Relaxed structures: P63/mmc Hf3Al3C5(0001) on P42/mnm MnF2(101)

6 cells of Hf3Al3C5(0001) on 2 of MnF2(101), with [1-100] along [10-1]; the film is strained by +1.9% and −2.7% in the plane and +0.4% along its normal. The learned potential PET-MAD placed the film on the substrate, for up to three pairs of terminations. DFT then relaxed up to 6 Å on each side of the interface, with the rest of the substrate held and the rest of the film rigid, and the same atoms of each slab alone.

The strained slab of P63/mmc Hf3Al3C5(0001) alone (18 Al, 30 C and 18 Hf atoms), relaxed in r2SCAN+rVV10:
66
Lattice="0 5.8483 0 -9.6708 0 0 0 0 25.6" pbc="T T F"
Al -6.861 0.891 6.808
Al -3.637 0.891 6.808
Al -0.413 0.891 6.808
Al -8.473 3.815 6.808
Al -5.249 3.815 6.808
Al -2.025 3.815 6.808
C -6.861 2.825 7.446
C -3.637 2.825 7.446
C -0.413 2.824 7.449
C -8.472 5.749 7.447
C -5.249 5.749 7.447
C -2.026 5.749 7.446
Hf -8.473 1.901 9.054
Hf -5.249 1.901 9.054
Hf -2.025 1.901 9.054
Hf -6.861 4.825 9.054
Hf -3.637 4.825 9.054
Hf -0.413 4.825 9.053
C -6.861 0.9 10.268
C -3.637 0.9 10.268
C -0.414 0.9 10.268
C -8.473 3.825 10.268
C -5.249 3.825 10.268
C -2.025 3.825 10.268
Hf -6.861 2.852 11.644
Hf -3.637 2.852 11.644
Hf -0.414 2.852 11.644
Hf -8.473 5.777 11.644
Hf -5.249 5.777 11.644
Hf -2.025 5.777 11.644
C -8.473 1.877 12.978
C -5.249 1.877 12.978
C -2.026 1.877 12.978
C -6.861 4.802 12.978
C -3.637 4.802 12.978
C -0.414 4.802 12.978
Hf -6.861 0.889 14.275
Hf -3.637 0.889 14.275
Hf -0.414 0.889 14.275
Hf -8.473 3.813 14.275
Hf -5.249 3.813 14.275
Hf -2.026 3.813 14.275
C -6.86 2.855 15.663
C -3.637 2.855 15.663
C -0.413 2.855 15.663
C -8.472 5.779 15.663
C -5.249 5.779 15.663
C -2.025 5.779 15.663
Al -8.471 1.877 16.573
Al -5.247 1.877 16.573
Al -2.024 1.877 16.573
Al -6.859 4.802 16.573
Al -3.636 4.802 16.573
Al -0.412 4.802 16.573
C -8.475 1.871 18.533
C -5.252 1.871 18.533
C -2.028 1.871 18.533
C -6.863 4.795 18.533
C -3.64 4.795 18.533
C -0.416 4.795 18.533
Al -6.863 2.883 18.759
Al -3.64 2.883 18.759
Al -0.416 2.883 18.759
Al -8.475 5.807 18.759
Al -5.252 5.807 18.759
Al -2.028 5.807 18.759

The interface (18 Al, 30 C, 56 F, 18 Hf and 28 Mn atoms), relaxed in r2SCAN+rVV10:
150
Lattice="0 5.8483 0 -9.6708 0 0 0 0 46.08" pbc="T T F"
F -8.723 1.115 7.098
F -3.887 1.115 7.098
F -8.201 4.039 7.098
F -3.366 4.039 7.098
Mn -7.253 2.33 7.925
Mn -2.418 2.33 7.925
Mn -4.835 5.254 7.925
Mn 0 5.254 7.925
F -6.305 0.621 8.752
F -1.47 0.621 8.752
F -5.784 3.545 8.752
F -0.948 3.545 8.752
F -8.201 2.189 9.818
F -3.366 2.189 9.818
F -8.723 5.113 9.818
F -3.887 5.113 9.818
Mn -7.253 0.48 10.645
Mn -2.418 0.48 10.645
Mn -4.835 3.404 10.645
Mn 0 3.404 10.645
F -5.784 1.695 11.472
F -0.948 1.695 11.472
F -6.305 4.619 11.472
F -1.47 4.619 11.472
F -8.201 0.338 12.538
F -3.366 0.338 12.538
F -8.723 3.262 12.538
F -3.887 3.262 12.538
Mn -4.835 1.553 13.365
Mn 0 1.553 13.365
Mn -7.253 4.478 13.365
Mn -2.418 4.478 13.365
F -6.305 2.768 14.191
F -1.47 2.768 14.191
F -5.784 5.693 14.191
F -0.948 5.693 14.191
F -8.723 1.412 15.258
F -3.887 1.412 15.258
F -8.201 4.336 15.258
F -3.366 4.336 15.258
Mn -7.253 2.627 16.085
Mn -2.418 2.627 16.085
Mn -4.835 5.551 16.085
Mn 0 5.551 16.085
F -6.305 0.918 16.911
F -1.47 0.918 16.911
F -5.784 3.842 16.911
F -0.948 3.842 16.911
F -8.201 2.486 17.978
F -3.366 2.486 17.978
F -8.723 5.41 17.978
F -3.887 5.41 17.978
Mn -7.253 0.777 18.805
Mn -2.418 0.777 18.805
Mn -4.835 3.701 18.805
Mn 0 3.701 18.805
F -5.784 1.992 19.631
F -0.948 1.992 19.631
F -6.305 4.916 19.631
F -1.47 4.916 19.631
F -3.358 0.634 20.71
F -8.169 0.678 20.729
F -8.748 3.582 20.718
F -3.928 3.562 20.723
Mn -4.885 1.822 21.546
Mn -0.046 1.846 21.512
Mn -2.403 4.742 21.503
Mn -7.215 4.8 21.544
F -0.91 0.087 22.325
F -6.453 2.983 22.347
F -5.658 0.055 22.401
F -1.564 2.997 22.351
F -3.936 1.86 23.414
F -8.266 4.753 23.357
F -8.852 1.713 23.475
F -3.303 4.654 23.452
Mn -7.464 2.949 24.211
Mn -0.05 0.05 24.309
Mn -2.478 2.995 24.347
Mn -4.596 0.035 24.368
F -1.906 1.009 24.645
F -0.619 3.941 24.657
F -6.04 1.485 24.838
F -6.197 4.44 24.851
Al -2.123 1.084 26.5
Al -0.467 4.012 26.514
Al -5.503 1.287 26.643
Al -6.803 4.207 26.642
C -0.474 0.105 26.847
C -3.838 0.172 26.762
C -2.134 3.031 26.825
C -8.448 3.098 26.824
Al -8.53 1.172 26.867
Al -3.76 4.082 26.859
C -6.965 0.169 27.13
C -5.331 3.094 27.129
Al -0.513 0.131 28.846
Al -3.775 0.223 28.827
Al -8.517 3.148 28.847
Al -2.103 3.055 28.836
Al -6.944 0.164 29.004
Al -5.352 3.089 29.002
C -2.126 1.13 29.726
C -0.5 4.054 29.738
C -8.584 1.155 29.777
C -3.707 4.084 29.76
C -5.332 1.135 29.851
C -6.958 4.061 29.861
Hf -6.961 2.102 31.213
Hf -3.72 2.091 31.199
Hf -0.502 2.096 31.166
Hf -8.573 5.016 31.202
Hf -5.332 5.027 31.211
Hf -2.12 5.019 31.165
C -6.952 0.159 32.483
C -3.729 0.159 32.483
C -0.505 0.159 32.483
C -8.564 3.083 32.483
C -5.341 3.083 32.483
C -2.117 3.083 32.483
Hf -8.564 1.138 33.844
Hf -5.341 1.138 33.844
Hf -2.117 1.138 33.844
Hf -6.953 4.062 33.844
Hf -3.729 4.062 33.844
Hf -0.505 4.062 33.844
C -6.953 2.117 35.212
C -3.729 2.117 35.212
C -0.506 2.117 35.212
C -8.565 5.041 35.212
C -5.341 5.041 35.212
C -2.118 5.041 35.212
Hf -6.954 0.187 36.418
Hf -3.73 0.187 36.418
Hf -0.507 0.187 36.418
Hf -8.566 3.112 36.418
Hf -5.342 3.112 36.418
Hf -2.119 3.112 36.418
C -8.561 1.121 38.068
C -5.338 1.121 38.068
C -2.114 1.121 38.068
C -6.949 4.045 38.068
C -3.726 4.045 38.068
C -0.502 4.045 38.068
Al -6.949 2.116 38.639
Al -3.726 2.116 38.639
Al -0.502 2.116 38.639
Al -8.561 5.04 38.639
Al -5.338 5.04 38.639
Al -2.114 5.04 38.639

The strained slab of P63/mmc Hf3Al3C5(0001) alone (18 Al, 30 C and 18 Hf atoms), relaxed in r2SCAN+rVV10:
66
Lattice="0 5.8483 0 -9.6708 0 0 0 0 25.6" pbc="T T F"
Al -8.621 1.035 6.838
Al -5.398 1.035 6.838
Al -2.174 1.035 6.838
Al -7.01 3.959 6.838
Al -3.786 3.959 6.838
Al -0.562 3.959 6.838
C -7.01 0.018 7.056
C -3.786 0.018 7.056
C -0.562 0.017 7.056
C -8.621 2.942 7.056
C -5.398 2.942 7.056
C -2.174 2.942 7.056
Al -7.009 0.037 9.022
Al -3.785 0.037 9.022
Al -0.561 0.037 9.022
Al -8.62 2.961 9.022
Al -5.397 2.961 9.022
Al -2.173 2.961 9.022
C -8.62 1.008 9.919
C -5.397 1.007 9.919
C -2.173 1.007 9.919
C -7.009 3.932 9.919
C -3.785 3.932 9.919
C -0.561 3.932 9.919
Hf -7.008 1.962 11.32
Hf -3.785 1.962 11.32
Hf -0.561 1.962 11.32
Hf -8.62 4.886 11.32
Hf -5.396 4.886 11.32
Hf -2.173 4.886 11.32
C -7.008 0.026 12.612
C -3.785 0.026 12.612
C -0.561 0.026 12.612
C -8.62 2.95 12.612
C -5.396 2.95 12.612
C -2.173 2.95 12.612
Hf -8.62 1.006 13.974
Hf -5.397 1.006 13.974
Hf -2.173 1.006 13.974
Hf -7.008 3.93 13.974
Hf -3.785 3.93 13.974
Hf -0.561 3.93 13.974
C -7.009 1.984 15.341
C -3.785 1.984 15.341
C -0.562 1.984 15.341
C -8.621 4.908 15.341
C -5.397 4.908 15.341
C -2.173 4.908 15.341
Hf -7.01 0.055 16.547
Hf -3.786 0.055 16.547
Hf -0.563 0.055 16.547
Hf -8.622 2.979 16.547
Hf -5.398 2.979 16.547
Hf -2.174 2.979 16.547
C -8.617 0.988 18.198
C -5.394 0.988 18.198
C -2.17 0.988 18.198
C -7.005 3.912 18.198
C -3.782 3.912 18.198
C -0.558 3.912 18.198
Al -7.005 1.984 18.768
Al -3.782 1.984 18.768
Al -0.558 1.984 18.768
Al -8.617 4.908 18.768
Al -5.393 4.908 18.768
Al -2.17 4.908 18.768
